Relaxed crystal structures

HgZrS2 (C2/m), relaxed in r2SCAN+rVV10:
{"group": "C2/m", "cell": {"a": 17.917, "b": 3.612, "c": 6.278, "beta": 100.05}, "sites": [["Hg", "4i", 0.0037, 0, 0.2577], ["Zr", "4i", 0.2493, 0, 0.7491], ["S", "4i", 0.1669, 0, 0.0435], ["S", "4i", 0.3348, 0, 0.4609]]}

Mg2ZrSn (P4/mmm), relaxed in r2SCAN+rVV10:
{"group": "P4/mmm", "cell": {"a": 4.328, "c": 4.496}, "sites": [["Mg", "2e", 0, 0.5, 0.5], ["Zr", "1a", 0, 0, 0], ["Sn", "1c", 0.5, 0.5, 0]]}

Mg2ZrSn (P4/nmm), relaxed in r2SCAN+rVV10:
{"group": "P4/nmm", "origin": 2, "cell": {"a": 4.364, "c": 9.209}, "sites": [["Zr", "2a", 0.75, 0.25, 0], ["Mg", "2b", 0.75, 0.25, 0.5], ["Sn", "2c", 0.25, 0.25, 0.2414], ["Mg", "2c", 0.25, 0.25, 0.7516]]}

ZrCoGe2 (P4/nmm), relaxed in r2SCAN+rVV10:
{"group": "P4/nmm", "origin": 2, "cell": {"a": 3.784, "c": 8.925}, "sites": [["Zr", "2c", 0.25, 0.25, 0.2536], ["Co", "2a", 0.75, 0.25, 0], ["Ge", "2b", 0.75, 0.25, 0.5], ["Ge", "2c", 0.25, 0.25, 0.844]]}

ZrCoGe2 (Cmcm), relaxed in r2SCAN+rVV10:
{"group": "Cmcm", "cell": {"a": 3.896, "b": 15.638, "c": 4.158}, "sites": [["Zr", "4c", 0, 0.1065, 0.25], ["Co", "4c", 0, 0.3203, 0.25], ["Ge", "4c", 0, 0.4599, 0.25], ["Ge", "4c", 0, 0.7463, 0.25]]}

ZrAl2Ge (I4/mmm), relaxed in r2SCAN+rVV10:
{"group": "I4/mmm", "cell": {"a": 3.878, "c": 9.143}, "sites": [["Zr", "2a", 0, 0, 0], ["Al", "4d", 0, 0.5, 0.25], ["Ge", "2b", 0, 0, 0.5]]}

ZrTa2N (P4/nmm), relaxed in r2SCAN+rVV10:
{"group": "P4/nmm", "origin": 2, "cell": {"a": 3.313, "c": 11.135}, "sites": [["Zr", "2c", 0.25, 0.25, 0.0993], ["Ta", "2c", 0.25, 0.25, 0.4264], ["Ta", "2c", 0.25, 0.25, 0.7121], ["N", "2c", 0.25, 0.25, 0.8999]]}

HfZrS2 (R-3m), relaxed in r2SCAN+rVV10:
{"group": "R-3m", "cell": {"a": 3.655, "c": 17.946}, "sites": [["Zr", "3a", 0, 0, 0], ["Hf", "3b", 0, 0, 0.5], ["S", "6c", 0, 0, 0.2477]]}
